Crystal record: LiAg2SbSe4 (P-42m)

LiAg2SbSe4 was derived from LiAg2NbSe4 (P-42m; itself a constructed crystal) by replacing Nb by Sb.

We optimised the atoms and lattice with plane-wave PBEsol in VASP, keeping the symmetry. For comparison we relaxed it with the hybrid HSE06 (VASP), the machine-learned potential PET-OMat-S and r2SCAN (GPAW).

Computing times, on virtual CPUs of a shared AMD EPYC server
Method | k-points | One run
PBEsol (VASP) | 4×4×4 | not given
r2SCAN (GPAW) | 4×4×4 | 3.4 min on 6 CPUs
DD-r2SCANH (VASP) | 2×2×2 | not given
HSE06 (VASP) | 3×3×3 | not given
PET-OMat-S | n/a | under 1 s on 1 CPU
One run is the wall time to compute the 8-atom cell from scratch, at fixed geometry with those k-points, plus any analysis of its bands, orbitals and charges, which differs between methods. One run of DD-r2SCANH (VASP) leaves out the run for its permittivity. Semilocal runs correct the energies, forces and stresses of HSE06 (VASP) for a coarse k-mesh, and a single run's time leaves them out.

Spin-orbit coupling is left out of the properties listed below, though the crystal holds Sb. The HSE06 k-mesh is coarse, which can put its gap about 0.05 eV off.

The crystal is tetragonal (P-42m). Its primitive cell in fractional coordinates:
a, b, c = 6.395, 6.395, 6.361 Å; α, β, γ = 90°, 90°, 90°
Li 0 0 0
Se 0.2239 0.2239 0.2678
Se 0.2239 0.7761 0.7322
Se 0.7761 0.7761 0.2678
Se 0.7761 0.2239 0.7322
Sb 0 0 0.5
Ag 0.5 0 0.5
Ag 0 0.5 0.5

Li has 2 Sb at 3.18 and 4 Se at 2.65 Å; Ag has 2 Sb at 3.20 and 4 Se at 2.71 Å.

Property | PBEsol | HSE06 | PET-OMat-S | r2SCAN
Band gap (eV) | 0.55 | 1.95 | n/a | 1.08
Formation energy (eV/atom) | −0.159 | −0.356 | −0.253 | −0.283
Volume per atom (Å³) | 32.52 | 35.59 | 35.31 | 34.72
Bulk modulus (GPa) | 10 | n/a | 10 | 10
Harmonic-mean electron mass (m_e) | 0.665 | 0.755 | n/a | n/a
Harmonic-mean hole mass (m_e) | 0.84 | 0.92 | n/a | n/a
Shear modulus (GPa) | 4 | n/a | 5 | 4

In PBEsol the gap is indirect; the valence edge is mainly Se p and Ag d; the conduction edge is mainly Se p and Sb s.

At 0 K, PBEsol finds no imaginary vibration at the zone centre.